Relaxed surfaces of CsTe4Y10Ni8Bi8 (Pm)

Miller indices refer to the conventional cell with roughly a = 7.8 Å, b = 4.5 Å, c = 23.8 Å, beta = 90.1°. A slab's termination, or an adsorbate's site, needn't be the most stable one. Unless it was free, the lattice is the bulk crystal's, which may come from another functional.

A (31-1) slab (40 Bi, 5 Cs, 40 Ni, 20 Te and 50 Y atoms), relaxed in r2SCAN+rVV10 with the first 56 atoms held:
155
Lattice="15.6809 0 0 -3.9051 23.8435 0 0 0 27.6502" pbc="T T F"
Y 0.003 12.235 11.828
Y 7.843 12.235 11.827
Ni 5.23 11.307 11.918
Ni 13.07 11.307 11.918
Bi 2.616 10.382 12.007
Bi 10.457 10.383 12.007
Y 5.23 8.525 12.188
Y 13.069 8.525 12.184
Ni 2.616 7.573 12.278
Ni 10.456 7.573 12.278
Bi 0.003 6.704 12.362
Bi 7.843 6.697 12.362
Y 2.607 4.723 12.538
Y 10.466 4.718 12.57
Te 5.225 3.212 12.692
Te 13.073 3.191 12.707
Cs 7.831 0.445 12.946
Te -1.315 21.54 13.188
Te 6.542 21.532 13.217
Y 1.302 20.019 13.34
Y 9.151 20.006 13.357
Bi 3.919 18.019 13.541
Bi 11.762 18.013 13.544
Ni -1.307 18.883 13.459
Ni 6.533 18.882 13.458
Y -1.307 16.16 13.722
Y 6.533 16.163 13.72
Ni 3.92 15.232 13.811
Ni 11.761 15.231 13.811
Bi 1.306 14.303 13.901
Bi 9.147 14.303 13.9
Y 3.919 12.453 14.078
Y 11.76 12.453 14.079
Ni 1.306 11.525 14.169
Ni 9.147 11.525 14.169
Bi -1.308 10.6 14.258
Bi 6.533 10.601 14.258
Y 1.307 8.742 14.439
Y 9.145 8.743 14.435
Ni 6.533 7.791 14.529
Ni 14.373 7.791 14.529
Bi 3.919 6.914 14.613
Bi 11.76 6.922 14.613
Y 6.542 4.936 14.821
Y 14.365 4.941 14.789
Te 1.302 3.43 14.943
Te 9.15 3.409 14.958
Cs 3.908 0.662 15.197
Te 10.443 21.757 15.439
Te 2.618 21.749 15.467
Y -2.622 20.236 15.591
Y 5.228 20.223 15.608
Ni 2.61 19.099 15.709
Ni 10.451 19.101 15.71
Bi -0.004 18.236 15.792
Bi 7.838 18.231 15.795
Te -1.237 20.678 8.293
Te 6.648 20.755 8.367
Te 14.958 2.433 8.727
Bi 3.911 17.49 8.938
Bi 11.743 17.464 8.925
Y 1.341 19.382 8.956
Y 9.2 19.378 8.959
Bi 1.297 13.83 9.224
Bi 9.133 13.831 9.219
Ni -1.337 18.334 9.177
Ni 6.511 18.376 9.182
Y -1.316 15.668 9.259
Y 6.53 15.691 9.26
Te 1.544 4.178 9.55
Ni 3.888 14.793 9.515
Ni 11.722 14.779 9.515
Bi -1.31 10.213 9.563
Bi 6.514 10.185 9.566
Y 3.902 12.015 9.622
Y 11.738 12.015 9.619
Ni 1.267 11.127 9.867
Ni 9.105 11.138 9.867
Bi 3.895 6.573 9.978
Bi 11.732 6.623 9.951
Y 1.273 8.31 9.974
Y 9.125 8.35 9.983
Cs 1.916 0.165 10.146
Cs 11.857 0.339 10.198
Ni 6.513 7.491 10.211
Ni 14.307 7.545 10.23
Te 9.028 3.216 10.333
Y 14.232 4.698 10.442
Y 6.512 4.705 10.511
Te 2.592 21.298 10.854
Te 10.491 21.286 10.863
Y -2.591 19.704 11.039
Y 5.243 19.778 11.042
Ni 10.449 18.642 11.238
Ni 2.606 18.653 11.237
Bi 0.027 17.731 11.333
Bi 7.858 17.744 11.335
Ni -0.035 15.009 11.545
Ni 7.801 15.014 11.546
Y 2.63 15.902 11.463
Y 10.463 15.899 11.462
Bi 13.088 14.048 11.667
Bi 5.251 14.051 11.664
Y 2.603 16.362 15.985
Y 10.447 16.365 15.993
Bi 5.239 14.508 16.149
Bi 13.081 14.513 16.147
Ni -0.051 15.485 16.085
Ni 7.791 15.477 16.084
Ni 5.172 11.787 16.434
Ni 13.019 11.794 16.439
Y -0.003 12.681 16.358
Y 7.842 12.683 16.357
Bi 2.614 10.813 16.504
Bi 10.461 10.826 16.493
Y 5.212 8.999 16.661
Y 13.056 9.012 16.704
Bi -0.012 7.156 16.807
Ni 2.558 8.05 16.796
Ni 10.411 8.074 16.775
Y 10.572 5.283 16.902
Bi 7.884 7.117 16.879
Te 12.969 3.507 17.109
Y 2.516 5.213 17.215
Te 5.166 3.633 17.25
Ni -1.36 19.288 17.748
Y 9.175 20.301 17.748
Cs 0.024 0.943 17.763
Ni 6.465 19.238 17.759
Y 1.336 20.301 17.756
Te -1.221 21.815 17.992
Ni 3.861 15.654 18.111
Ni 11.717 15.678 18.116
Y -1.328 16.602 18.186
Y 6.507 16.59 18.188
Bi 3.879 18.417 18.157
Bi 11.745 18.439 18.163
Te 6.606 21.675 18.19
Ni 1.239 11.986 18.474
Ni 9.107 12.01 18.472
Y 3.874 12.91 18.535
Y 11.717 12.932 18.533
Bi 1.276 14.771 18.59
Bi 9.124 14.781 18.59
Ni 14.262 8.32 18.8
Ni 6.461 8.385 18.804
Y 14.182 5.507 18.917
Y 1.173 9.252 18.862
Y 9.11 9.277 18.878
Bi 6.511 11.135 18.948
Y 6.115 5.772 18.999
Bi -1.372 11.125 18.955
Bi 11.635 7.386 19.21
Bi 3.809 7.606 19.251
Te 1.043 4.263 19.644

A (311) slab (40 Bi, 5 Cs, 40 Ni, 20 Te and 50 Y atoms), relaxed in r2SCAN+rVV10 with the first 56 atoms held:
155
Lattice="15.6809 0 0 3.942 23.8374 0 0 0 27.6488" pbc="T T F"
Bi 3.933 17.579 11.82
Bi 11.775 17.573 11.822
Ni 6.547 18.442 11.902
Ni 14.388 18.444 11.903
Y 9.165 19.565 12.015
Y 16.996 19.581 12
Te 14.38 21.103 12.139
Te 6.555 21.09 12.165
Cs 15.678 0.011 12.42
Te 5.24 2.753 12.704
Te 13.072 2.776 12.693
Y 10.454 4.289 12.828
Y 2.632 4.278 12.858
Bi 7.85 6.268 13.029
Bi 15.69 6.26 13.028
Ni 2.623 7.137 13.11
Ni 10.463 7.137 13.11
Y 5.235 8.09 13.198
Y 13.078 8.088 13.201
Bi 2.623 9.948 13.375
Bi 10.463 9.947 13.374
Ni 5.236 10.872 13.462
Ni 13.077 10.872 13.462
Y 7.85 11.8 13.549
Y 15.69 11.8 13.548
Bi 5.236 13.651 13.723
Bi 13.077 13.65 13.723
Ni 7.85 14.579 13.811
Ni 15.691 14.58 13.811
Y 2.623 15.511 13.897
Y 10.464 15.508 13.898
Bi 7.851 17.361 14.074
Bi 15.69 17.367 14.071
Ni 10.464 18.232 14.154
Ni 18.304 18.23 14.153
Y 5.241 19.353 14.266
Y 13.072 19.37 14.252
Te 10.456 20.892 14.39
Te 18.312 20.879 14.417
Cs 15.697 23.636 14.672
Te 9.149 2.565 14.945
Te 1.316 2.541 14.956
Y 6.531 4.078 15.079
Y 14.389 4.067 15.11
Bi 11.766 6.049 15.279
Bi 3.926 6.056 15.28
Ni 6.539 6.926 15.362
Ni 14.38 6.926 15.362
Y 1.311 7.878 15.449
Y 9.154 7.877 15.453
Bi 6.54 9.735 15.626
Bi 14.38 9.736 15.626
Ni 9.154 10.66 15.713
Ni 16.994 10.66 15.713
Y 3.926 11.589 15.8
Y 11.766 11.589 15.8
Te 5.038 3.703 7.952
Bi 15.578 6.732 8.424
Bi 7.747 6.953 8.391
Y 2.478 4.886 8.678
Y 10.028 5.092 8.66
Bi 2.565 10.469 8.676
Bi 10.445 10.474 8.683
Ni 2.518 7.674 8.832
Ni 10.399 7.726 8.84
Y 5.112 8.589 8.769
Y 13.043 8.614 8.757
Bi 5.211 14.107 9.03
Bi 13.058 14.117 9.035
Y 7.807 12.247 9.089
Y 15.652 12.267 9.093
Ni 5.174 11.326 9.155
Ni 13.04 11.346 9.158
Y 10.442 15.921 9.433
Y 18.288 15.934 9.43
Te 10.528 21.007 9.405
Ni 7.797 14.989 9.508
Ni 15.648 15.013 9.507
Bi 7.821 17.75 9.455
Bi 15.674 17.769 9.454
Te 18.416 21.113 9.577
Cs 4.539 0.344 9.906
Ni 10.401 18.568 9.86
Ni 18.259 18.612 9.856
Y 5.28 19.63 9.856
Y 13.121 19.655 9.855
Te 9.089 2.973 10.414
Te 1.283 2.865 10.467
Y 6.46 4.545 10.469
Y 14.523 4.639 10.724
Bi 3.924 6.501 10.835
Bi 11.821 6.455 10.759
Ni 6.49 7.402 10.846
Ni 14.35 7.413 10.859
Y 16.992 8.352 10.934
Y 9.148 8.342 10.975
Bi 6.548 10.156 11.128
Bi 14.395 10.167 11.14
Ni 9.106 11.131 11.194
Ni 16.952 11.136 11.19
Y 3.932 12.022 11.27
Y 11.773 12.022 11.272
Bi 9.171 13.848 11.475
Bi 17.014 13.855 11.477
Ni 3.883 14.824 11.536
Ni 11.724 14.818 11.538
Y 6.537 15.702 11.631
Y 14.38 15.707 11.63
Bi 9.178 13.407 15.961
Bi 17.011 13.408 15.957
Ni 3.888 14.36 16.078
Ni 11.728 14.378 16.078
Y 6.553 15.251 16.164
Y 14.386 15.266 16.151
Bi 3.936 17.081 16.273
Bi 11.781 17.115 16.279
Ni 6.529 17.987 16.37
Ni 14.369 18.015 16.385
Y 9.154 19.137 16.536
Y 17.027 19.117 16.599
Te 14.387 20.66 16.745
Te 6.482 20.611 16.769
Y 2.47 4.102 17.108
Cs 11.688 23.591 17.129
Y 10.504 3.959 17.213
Te 13.049 2.517 17.28
Te 4.988 2.63 17.348
Ni 2.547 6.894 17.426
Ni 10.409 6.887 17.407
Y 5.139 7.739 17.648
Y 13.049 7.716 17.648
Bi 15.653 5.981 17.695
Ni 5.185 10.504 17.764
Ni 13.032 10.508 17.762
Bi 7.896 6.227 17.904
Y 7.825 11.384 18.006
Y 15.656 11.389 18.006
Bi 2.584 9.583 18.069
Bi 10.448 9.571 18.067
Ni 7.822 14.156 18.114
Ni 15.636 14.154 18.103
Bi 5.218 13.199 18.408
Bi 13.054 13.203 18.405
Y 2.598 15.038 18.363
Y 10.458 15.067 18.356
Ni 18.26 17.685 18.439
Ni 10.427 17.782 18.428
Y 13.084 18.769 18.641
Bi 7.852 16.853 18.689
Bi 15.643 16.851 18.681
Y 5.249 18.664 18.673
Cs 7.731 23.252 19.023
Te 8.41 3.634 19.203
Te 10.523 20.23 19.175
Te 18.397 19.96 19.424

A (11-3) slab (24 Bi, 3 Cs, 24 Ni, 12 Te and 30 Y atoms), relaxed in r2SCAN+rVV10 with the first 35 atoms held:
93
Lattice="9.0457 0 0 2.276 26.4953 0 0 0 26.9127" pbc="T T F"
Y 6.78 20.349 11.702
Y 2.256 20.351 11.7
Ni 4.523 11.074 11.927
Ni 9.046 11.074 11.927
Bi 4.519 22.598 12.045
Bi 9.039 22.602 12.041
Y 2.261 24.973 12.329
Y 6.768 24.982 12.314
Ni 4.52 15.596 12.601
Ni 9.043 15.596 12.601
Te 2.256 6.567 12.7
Te 6.793 6.551 12.717
Te 2.224 0.435 12.803
Te 6.774 0.433 12.822
Cs 4.507 3.494 12.759
Y 4.54 8.508 13.212
Y 9.031 8.507 13.192
Ni 4.517 20.094 13.287
Ni 9.04 20.094 13.287
Bi 2.26 10.866 13.489
Bi 6.783 10.873 13.486
Y 4.517 13.092 13.842
Y 9.044 13.093 13.844
Ni 4.513 24.542 13.997
Ni 9.035 24.541 13.997
Bi 2.256 15.346 14.184
Bi 6.779 15.345 14.184
Y 4.516 17.593 14.527
Y 9.038 17.593 14.527
Bi 2.253 19.839 14.872
Bi 6.776 19.839 14.872
Y 4.513 22.092 15.213
Y 9.035 22.094 15.211
Ni 2.256 12.817 15.439
Ni 6.779 12.817 15.439
Y 9.047 18.985 8.358
Bi 2.398 20.817 8.507
Bi 6.651 20.813 8.505
Te 9.032 5.132 8.651
Ni 2.257 9.24 8.767
Ni 6.789 9.267 8.758
Y 9.045 22.976 8.888
Y 4.532 23.091 8.901
Cs 7.049 1.879 9.027
Te 4.549 4.839 9.11
Te 2.237 25.041 9.181
Te 6.827 25.063 9.183
Ni 2.258 13.825 9.414
Ni 6.784 13.825 9.414
Y 2.273 6.615 9.728
Y 6.783 6.665 9.755
Bi 4.522 9.109 9.911
Bi 9.047 9.116 9.925
Ni 2.172 18.495 9.907
Ni 6.871 18.493 9.906
Y 2.258 11.336 10.352
Y 6.786 11.338 10.351
Ni 2.257 22.794 10.527
Ni 6.784 22.8 10.523
Bi 4.521 13.614 10.602
Bi 9.044 13.64 10.604
Y 2.288 15.882 11.04
Y 6.753 15.882 11.04
Bi 4.52 18.105 11.234
Bi 9.043 18.053 11.364
Bi 2.249 24.246 15.548
Bi 6.774 24.287 15.45
Y 2.125 0.274 15.814
Y 6.854 0.292 15.831
Ni 2.251 17.345 16.105
Ni 6.78 17.338 16.104
Te 4.504 8.301 16.274
Te 9.027 8.336 16.266
Cs 2.061 5.15 16.426
Y 2.255 10.316 16.517
Y 6.76 10.311 16.517
Te 4.482 2.052 16.827
Ni 2.251 21.806 16.811
Ni 6.776 21.807 16.76
Te 9.006 2.029 17.127
Bi 4.516 12.598 17.075
Bi 9.038 12.595 17.075
Ni 6.766 26.146 17.156
Y 2.253 14.866 17.317
Y 6.779 14.862 17.315
Ni 2.251 26.094 17.268
Bi 4.516 17.113 17.747
Bi 9.039 17.113 17.749
Y 2.252 19.402 18.022
Y 6.778 19.385 18.024
Bi 4.48 21.657 18.418
Bi 9.071 21.659 18.42
Y 6.775 23.704 18.495

A (21-2) slab (32 Bi, 4 Cs, 32 Ni, 16 Te and 40 Y atoms), relaxed in r2SCAN+rVV10 with the first 44 atoms held:
124
Lattice="11.9728 0 0 5.1454 24.4677 0 0 0 27.9696" pbc="T T F"
Bi 11.115 15.585 11.866
Y 8.549 17.516 11.892
Bi 5.983 19.441 11.919
Y 15.394 21.504 11.916
Te 12.833 23.112 12.028
Ni 4.274 8.999 12.499
Ni 11.114 12.878 12.545
Ni 5.982 16.73 12.598
Ni 12.821 20.527 12.663
Te 6.845 4.61 13.096
Y 4.286 6.219 13.211
Bi 13.68 8.265 13.192
Y 11.115 10.167 13.226
Bi 8.547 12.097 13.249
Y 5.981 14.023 13.276
Bi 3.415 15.946 13.302
Y 12.821 17.878 13.326
Y 7.682 21.875 13.335
Bi 10.255 19.807 13.352
Te 5.112 23.476 13.438
Ni 8.547 9.359 13.936
Ni 3.415 13.238 13.981
Ni 10.256 17.091 14.034
Ni 5.123 20.89 14.099
Te 11.108 4.989 14.516
Y 8.536 6.58 14.619
Bi 5.981 8.633 14.627
Cs 1.692 2.17 14.702
Y 3.413 10.527 14.659
Bi 12.821 12.458 14.686
Y 10.254 14.383 14.712
Bi 7.689 16.306 14.739
Y 5.123 18.236 14.765
Bi 14.53 20.162 14.792
Y 11.968 22.224 14.789
Te 9.407 23.832 14.901
Ni 12.821 9.72 15.372
Ni 7.689 13.598 15.418
Ni 14.529 17.45 15.47
Ni 9.396 21.248 15.535
Te 3.419 5.33 15.969
Y 12.833 6.939 16.084
Bi 10.254 8.985 16.065
Y 7.689 10.887 16.099
Ni 3.265 7.91 8.463
Te 5.805 3.795 8.611
Bi 12.719 7.317 8.725
Ni 11.773 19.277 8.729
Bi 7.553 11.059 8.83
Te 16.184 22.01 8.802
Bi 14.433 14.827 8.876
Bi 9.253 18.635 8.878
Cs 9.094 0.932 9.1
Y 10.225 9.302 9.056
Y 5.108 13.086 9.103
Y 11.978 16.781 9.099
Y 3.413 5.409 9.227
Y 6.843 20.704 9.16
Te 10.197 4.386 9.729
Ni 7.687 8.489 9.815
Ni 2.596 12.29 9.885
Ni 9.412 16.085 9.902
Ni 4.287 19.819 9.994
Y 7.551 5.515 10.339
Bi 5.169 7.691 10.271
Bi 12.004 11.448 10.324
Y 2.503 9.487 10.402
Y 9.39 13.234 10.363
Bi 6.9 15.25 10.36
Y 4.276 17.052 10.404
Bi 13.75 19.075 10.441
Te 8.588 22.717 10.464
Y 11.096 20.984 10.56
Ni 11.913 8.667 11.058
Ni 6.824 12.563 11.124
Ni 13.674 16.39 11.171
Ni 8.532 20.175 11.256
Cs 5.146 1.489 11.711
Te 2.485 4.221 11.744
Y 11.895 5.867 11.654
Bi 9.395 7.891 11.765
Y 6.856 9.857 11.799
Bi 4.293 11.724 11.84
Y 13.689 13.68 11.845
Bi 5.165 12.82 16.11
Bi 11.996 16.647 16.142
Y 14.53 14.722 16.157
Y 9.381 18.565 16.189
Bi 6.862 20.547 16.21
Y 16.211 22.634 16.217
Te 13.612 24.211 16.468
Ni 5.094 10.139 16.772
Ni 11.941 13.941 16.841
Ni 6.799 17.832 16.903
Ni 13.676 21.569 16.918
Te 7.522 5.596 17.334
Y 5.114 7.422 17.343
Bi 2.555 9.279 17.519
Y 12.062 11.26 17.59
Y 6.876 15.152 17.58
Y 13.681 18.972 17.61
Bi 9.42 13.111 17.66
Bi 4.261 16.952 17.708
Bi 11.062 20.783 17.655
Y 8.64 23.053 17.726
Cs 10.319 3.024 17.889
Te 6.016 24.463 17.991
Ni 9.255 10.457 18.055
Ni 4.174 14.268 18.1
Ni 11.007 18.124 18.131
Ni 5.853 21.952 18.196
Y 9.119 7.708 18.613
Y 4.105 11.573 18.819
Te 11.772 6.542 18.913
Y 11.151 15.476 18.936
Bi 6.737 9.803 19.025
Y 5.979 19.333 18.981
Y 12.623 23.015 19.005
Bi 13.688 13.633 19.112
Bi 8.592 17.519 19.239
Bi 15.367 21.323 19.209
Ni 8.713 14.922 19.411
Ni 15.519 18.746 19.467
Te 5.129 0.065 19.669

A (011) slab (24 Bi, 3 Cs, 24 Ni, 12 Te and 30 Y atoms), relaxed in r2SCAN+rVV10 with the first 33 atoms held:
93
Lattice="7.8304 0 0 0.0369 24.1611 0 0 0 29.5503" pbc="T T F"
Ni 2.629 10.728 12.464
Y 0.018 11.644 12.638
Bi 2.629 13.469 12.987
Te 6.535 2.315 13.164
Ni 7.851 14.386 13.162
Y 5.24 15.302 13.336
Y 1.342 3.799 13.447
Bi 7.849 17.136 13.686
Bi 3.934 5.761 13.821
Ni 5.24 17.989 13.849
Ni 1.323 6.618 13.985
Y 2.638 19.096 14.06
Y 6.546 7.557 14.164
Te 5.225 20.612 14.35
Bi 1.324 9.392 14.514
Ni 6.545 10.303 14.688
Y 3.934 11.219 14.863
Cs 7.862 23.322 14.867
Bi 6.545 13.045 15.211
Te 2.635 1.869 15.384
Ni 3.935 13.961 15.386
Y 1.323 14.88 15.561
Y 5.221 3.383 15.672
Bi 3.937 16.706 15.91
Bi 0.018 5.329 16.044
Ni 1.324 17.563 16.073
Ni 5.239 6.194 16.209
Y 6.535 18.686 16.287
Y 2.626 7.134 16.388
Te 1.341 20.177 16.572
Bi 5.239 8.966 16.738
Ni 2.629 9.879 16.912
Y 0.018 10.795 17.087
Y 0.212 12.515 8.435
Bi 2.654 14.4 8.428
Te 6.732 3.626 8.524
Ni 0.029 15.187 8.936
Y 5.245 16.13 8.938
Bi 7.854 17.931 9.132
Bi 3.898 6.714 9.267
Y 1.46 4.714 9.4
Te 5.146 21.189 9.358
Ni 5.269 18.701 9.6
Y 6.463 8.416 9.73
Y 2.608 19.706 9.659
Ni 1.336 7.492 9.814
Bi 1.322 10.159 9.998
Cs 7.422 0.15 10.059
Ni 6.572 11.175 10.293
Y 3.86 12.046 10.29
Bi 6.477 13.854 10.776
Ni 3.951 14.773 10.939
Te 2.711 2.58 11.005
Y 5.267 4.253 11.07
Y 1.306 15.701 11.114
Bi 3.924 17.487 11.503
Bi 7.796 6.196 11.655
Ni 5.245 7.075 11.745
Ni 1.328 18.395 11.661
Y 6.512 19.536 11.786
Y 2.632 7.98 11.968
Te 1.338 21.042 11.994
Bi 5.22 9.834 12.273
Bi 2.619 12.6 17.414
Te 6.615 1.37 17.586
Ni 0.058 13.529 17.624
Y 5.242 14.425 17.783
Y 1.389 2.923 18.026
Bi 7.849 16.242 18.083
Bi 3.928 4.956 18.202
Ni 5.255 17.141 18.266
Ni 1.357 5.765 18.437
Y 6.588 6.735 18.587
Y 2.639 18.234 18.561
Te 5.267 19.749 18.889
Bi 1.287 8.586 18.993
Ni 6.514 9.468 19.174
Y 3.994 10.414 19.306
Ni 4.005 13.192 19.635
Cs 0.625 22.407 19.697
Y 5.339 2.781 19.82
Bi 6.596 12.184 19.795
Y 1.35 14.011 19.952
Te 2.774 1.485 20.297
Ni 1.371 16.674 20.287
Ni 5.291 5.58 20.453
Bi 3.958 15.785 20.45
Bi 7.806 4.511 20.625
Y 6.518 17.667 20.6
Y 2.569 6.206 20.775
Ni 2.776 8.805 21.099
Bi 5.227 8.103 21.195
Te 1.256 18.941 21.356

A (21-2) slab (32 Bi, 4 Cs, 32 Ni, 16 Te and 40 Y atoms), relaxed in r2SCAN+rVV10 with the first 47 atoms held:
124
Lattice="11.9728 0 0 5.1454 24.4677 0 0 0 28.035" pbc="T T F"
Bi 11.115 15.585 11.866
Y 8.549 17.516 11.892
Bi 5.983 19.441 11.919
Y 15.394 21.504 11.916
Te 12.833 23.112 12.028
Ni 4.274 8.999 12.499
Ni 11.114 12.878 12.545
Ni 5.982 16.73 12.598
Ni 12.821 20.527 12.663
Te 6.845 4.61 13.096
Y 4.286 6.219 13.211
Bi 13.68 8.265 13.192
Y 11.115 10.167 13.226
Bi 8.547 12.097 13.249
Y 5.981 14.023 13.276
Bi 3.415 15.946 13.302
Y 12.821 17.878 13.326
Y 7.682 21.875 13.335
Bi 10.255 19.807 13.352
Te 5.112 23.476 13.438
Ni 8.547 9.359 13.936
Ni 3.415 13.238 13.981
Ni 10.256 17.091 14.034
Ni 5.123 20.89 14.099
Te 11.108 4.989 14.516
Y 8.536 6.58 14.619
Bi 5.981 8.633 14.627
Cs 1.692 2.17 14.702
Y 3.413 10.527 14.659
Bi 12.821 12.458 14.686
Y 10.254 14.383 14.712
Bi 7.689 16.306 14.739
Y 5.123 18.236 14.765
Bi 14.53 20.162 14.792
Y 11.968 22.224 14.789
Te 9.407 23.832 14.901
Ni 12.821 9.72 15.372
Ni 7.689 13.598 15.418
Ni 14.529 17.45 15.47
Ni 9.396 21.248 15.535
Te 3.419 5.33 15.969
Y 12.833 6.939 16.084
Bi 10.254 8.985 16.065
Y 7.689 10.887 16.099
Bi 5.122 12.817 16.122
Y 14.528 14.743 16.149
Bi 11.962 16.666 16.175
Ni 3.319 7.913 8.455
Te 5.835 3.779 8.619
Ni 10.027 11.594 8.562
Bi 12.797 7.259 8.723
Bi 7.494 11.021 8.751
Te 16.218 22.022 8.813
Bi 14.368 14.881 8.878
Y 10.231 9.096 9.011
Bi 9.316 18.689 8.957
Y 5.07 13.144 9.103
Cs 9.268 0.984 9.247
Y 3.448 5.389 9.232
Y 11.964 16.945 9.152
Y 6.867 20.682 9.168
Te 10.213 4.543 9.598
Ni 7.657 8.481 9.825
Ni 14.544 12.315 9.865
Ni 9.434 16.127 9.905
Ni 4.291 19.824 10
Y 7.545 5.532 10.347
Bi 5.168 7.69 10.291
Bi 11.996 11.43 10.28
Y 2.504 9.486 10.389
Y 9.356 13.28 10.419
Bi 6.885 15.276 10.355
Y 4.266 17.069 10.414
Bi 13.75 19.086 10.465
Y 11.131 20.91 10.514
Te 8.646 22.69 10.458
Ni 11.927 8.653 11.058
Ni 6.783 12.563 11.098
Ni 13.656 16.396 11.176
Ni 8.559 20.181 11.275
Cs 5.147 1.478 11.697
Te 2.488 4.212 11.744
Y 11.905 5.88 11.656
Bi 9.386 7.889 11.793
Y 6.86 9.871 11.798
Bi 4.279 11.726 11.827
Y 13.68 13.685 11.839
Y 9.344 18.556 16.179
Bi 6.855 20.543 16.196
Y 16.206 22.631 16.225
Te 13.589 24.21 16.498
Ni 5.08 10.145 16.779
Ni 11.931 13.964 16.837
Ni 6.798 17.793 16.894
Ni 13.658 21.566 16.938
Te 7.517 5.606 17.342
Y 5.108 7.434 17.346
Bi 2.539 9.285 17.522
Y 12.036 11.271 17.576
Bi 9.398 13.115 17.631
Y 6.926 15.119 17.634
Y 13.738 18.942 17.639
Bi 11.124 20.71 17.553
Bi 4.301 16.935 17.718
Y 8.57 23.016 17.701
Cs 10.337 3.048 17.867
Te 0.844 0.015 18.004
Ni 9.256 10.454 18.048
Ni 4.167 14.275 18.112
Ni 10.983 18.106 18.157
Ni 5.875 21.953 18.184
Y 9.114 7.728 18.615
Y 4.065 11.585 18.826
Te 11.765 6.545 18.913
Y 10.976 15.42 18.902
Bi 6.718 9.823 19.028
Y 6.029 19.338 18.978
Bi 13.63 13.685 19.099
Y 12.711 22.985 19.073
Bi 8.556 17.456 19.167
Bi 15.404 21.314 19.235
Ni 15.567 18.733 19.476
Ni 10.359 21.926 19.625
Te 10.152 24.289 20.055
